Relaxed structures: F-43m NdPdBi(110) on Fd-3m Ge(110)

2 cells of NdPdBi(110) on 3 of Ge(110), with [001] along [1-1-2]; the film is strained by +2.0% and +2.0% in the plane and −1.7% along its normal. The learned potential PET-MAD placed the film on the substrate, for up to three pairs of terminations. DFT then relaxed up to 6 Å on each side of the interface, with the rest of the substrate held and the rest of the film rigid, and the same atoms of each slab alone.

The interface (20 Bi, 66 Ge, 6 H, 20 Nd and 20 Pd atoms), relaxed in r2SCAN+rVV10:
132
Lattice="4.0008 5.658 0 -8.0016 5.658 0 0 0 60.48" pbc="T T F"
H 0.011 1.942 7.661
H -6 5.136 7.657
H -1.999 5.136 7.657
H 2.002 5.136 7.657
H -3.99 7.6 7.661
H 0.011 7.6 7.661
Ge -3.997 2.852 8.903
Ge 0.004 2.852 8.903
Ge -1.997 4.229 8.903
Ge 2.004 4.229 8.903
Ge -3.997 8.509 8.903
Ge -1.997 9.887 8.903
Ge 0.004 1.418 10.874
Ge -5.998 5.659 10.875
Ge -1.997 5.659 10.875
Ge 2.004 5.659 10.875
Ge -3.997 7.076 10.874
Ge 0.004 7.076 10.874
Ge -3.999 2.829 12.877
Ge 0.002 2.829 12.877
Ge -5.999 4.246 12.876
Ge -1.998 4.246 12.876
Ge 2.003 4.246 12.876
Ge -3.999 8.487 12.877
Ge 0 1.415 14.877
Ge -6.001 5.658 14.877
Ge -2 5.658 14.877
Ge 2 5.658 14.877
Ge -4.001 7.072 14.877
Ge 0 7.072 14.877
Ge -4.001 2.829 16.878
Ge 0 2.829 16.878
Ge -6.001 4.244 16.878
Ge -2 4.244 16.878
Ge 2 4.244 16.878
Ge -4.001 8.487 16.878
Ge 0 1.415 18.878
Ge -6.001 5.658 18.878
Ge -2 5.658 18.878
Ge 2 5.658 18.878
Ge -4.001 7.072 18.878
Ge 0 7.072 18.878
Ge -4.001 2.829 20.879
Ge 0 2.829 20.879
Ge -6.001 4.244 20.879
Ge -2 4.244 20.879
Ge 2 4.244 20.879
Ge -4.001 8.487 20.879
Ge 0 1.415 22.879
Ge -6.001 5.658 22.879
Ge -2 5.658 22.879
Ge 2 5.658 22.879
Ge -4.001 7.072 22.879
Ge 0 7.072 22.879
Ge -4.009 8.545 24.786
Ge -3.972 2.84 24.917
Ge 0.008 2.827 24.897
Ge -5.995 4.257 24.889
Ge -1.964 4.257 24.885
Ge 1.997 4.275 24.913
Ge -3.957 7.049 26.642
Ge -1.948 5.712 26.847
Ge -0.05 1.444 26.944
Ge -6.005 5.742 26.855
Ge 2.008 5.588 27.005
Ge 0.082 7.096 26.956
Ge -3.955 8.252 28.681
Ge -1.975 9.761 28.672
Ge -0.126 3.028 28.876
Ge -3.841 2.958 28.956
Ge 2.252 4.189 29.08
Ge -2.033 4.706 29.067
Bi -1.392 1.863 31.244
Nd 0.328 4.903 31.236
Pd -0.419 7.764 31.259
Pd 3.309 4.825 31.408
Bi -5.744 4.909 31.353
Nd -3.485 7.705 31.42
Pd -0.59 3.425 33.624
Nd -3.536 3.456 33.611
Nd 0.432 0.611 33.739
Bi 2.385 3.42 33.672
Bi -1.514 6.26 33.677
Pd -4.542 6.268 33.771
Bi -1.569 2.002 36.04
Bi -5.57 4.831 36.04
Nd 0.449 4.855 36.039
Nd -3.552 7.684 36.039
Pd -0.56 7.667 36.042
Pd -4.561 10.496 36.042
Nd -3.552 3.44 38.401
Pd -0.56 3.423 38.404
Bi -1.569 6.246 38.402
Nd -7.552 6.269 38.401
Pd -4.561 6.252 38.404
Bi -5.57 9.075 38.402
Bi -1.569 2.002 40.763
Bi -5.57 4.831 40.763
Nd 0.449 4.855 40.763
Nd -3.552 7.684 40.763
Pd -0.56 7.667 40.765
Pd -4.561 10.496 40.765
Nd -3.552 3.44 43.124
Pd -0.56 3.423 43.127
Bi -1.569 6.246 43.125
Nd -7.552 6.269 43.124
Pd -4.561 6.252 43.127
Bi -5.57 9.075 43.125
Bi -1.569 2.002 45.487
Bi -5.57 4.831 45.487
Nd 0.449 4.855 45.486
Nd -3.552 7.684 45.486
Pd -0.56 7.667 45.489
Pd -4.561 10.496 45.489
Nd -3.552 3.44 47.847
Bi -1.569 6.246 47.848
Nd -7.552 6.269 47.847
Bi -5.57 9.075 47.848
Pd -0.56 3.423 47.85
Pd -4.561 6.252 47.85
Bi -1.586 1.977 50.24
Bi -5.587 4.806 50.24
Nd 0.446 4.848 50.301
Nd -3.555 7.677 50.301
Pd -0.556 7.672 50.254
Pd -4.557 10.501 50.254
Pd -0.541 3.432 52.441
Pd -4.542 6.261 52.441
Nd -3.539 3.456 52.601
Nd -7.54 6.285 52.601
Bi -1.553 6.256 52.704
Bi -5.554 9.085 52.704

The strained slab of F-43m NdPdBi(110) alone (20 Bi, 20 Nd and 20 Pd atoms), relaxed in r2SCAN+rVV10:
60
Lattice="4.0008 5.658 0 -8.0016 5.658 0 0 0 34.56" pbc="T T F"
Bi -1.463 2.159 6.538
Bi -5.464 4.988 6.538
Nd 0.558 5.018 6.721
Nd -3.442 7.848 6.72
Pd -0.474 7.8 6.858
Pd -4.474 10.628 6.858
Nd -3.462 3.579 8.99
Pd -0.444 3.604 9
Nd -7.463 6.408 8.989
Pd -4.444 6.433 9
Bi -1.498 6.356 9.019
Bi -5.499 9.184 9.019
Bi -1.477 2.144 11.376
Bi -5.478 4.973 11.376
Nd 0.541 4.996 11.375
Nd -3.46 7.825 11.375
Pd -0.468 7.808 11.378
Pd -4.469 10.637 11.378
Nd -3.46 3.582 13.737
Pd -0.468 3.565 13.74
Nd -7.46 6.411 13.737
Pd -4.469 6.394 13.74
Bi -1.477 6.387 13.738
Bi -5.478 9.216 13.738
Bi -1.477 2.144 16.099
Bi -5.478 4.973 16.099
Nd 0.541 4.996 16.099
Nd -3.46 7.825 16.099
Pd -0.468 7.808 16.101
Pd -4.469 10.637 16.101
Nd -3.46 3.582 18.46
Pd -0.468 3.565 18.463
Nd -7.46 6.411 18.46
Pd -4.469 6.394 18.463
Bi -1.477 6.387 18.461
Bi -5.478 9.216 18.461
Bi -1.477 2.144 20.823
Bi -5.478 4.973 20.823
Nd 0.541 4.996 20.822
Nd -3.46 7.825 20.822
Pd -0.468 7.808 20.825
Pd -4.469 10.637 20.825
Nd -3.46 3.582 23.184
Pd -0.468 3.565 23.186
Nd -7.46 6.411 23.184
Pd -4.469 6.394 23.186
Bi -1.477 6.387 23.184
Bi -5.478 9.216 23.184
Bi -1.494 2.118 25.576
Bi -5.495 4.947 25.576
Nd 0.538 4.989 25.637
Nd -3.463 7.818 25.637
Pd -0.464 7.813 25.59
Pd -4.465 10.642 25.59
Pd -0.449 3.573 27.777
Pd -4.45 6.402 27.777
Nd -3.447 3.598 27.937
Nd -7.448 6.426 27.937
Bi -1.461 6.397 28.04
Bi -5.462 9.226 28.04
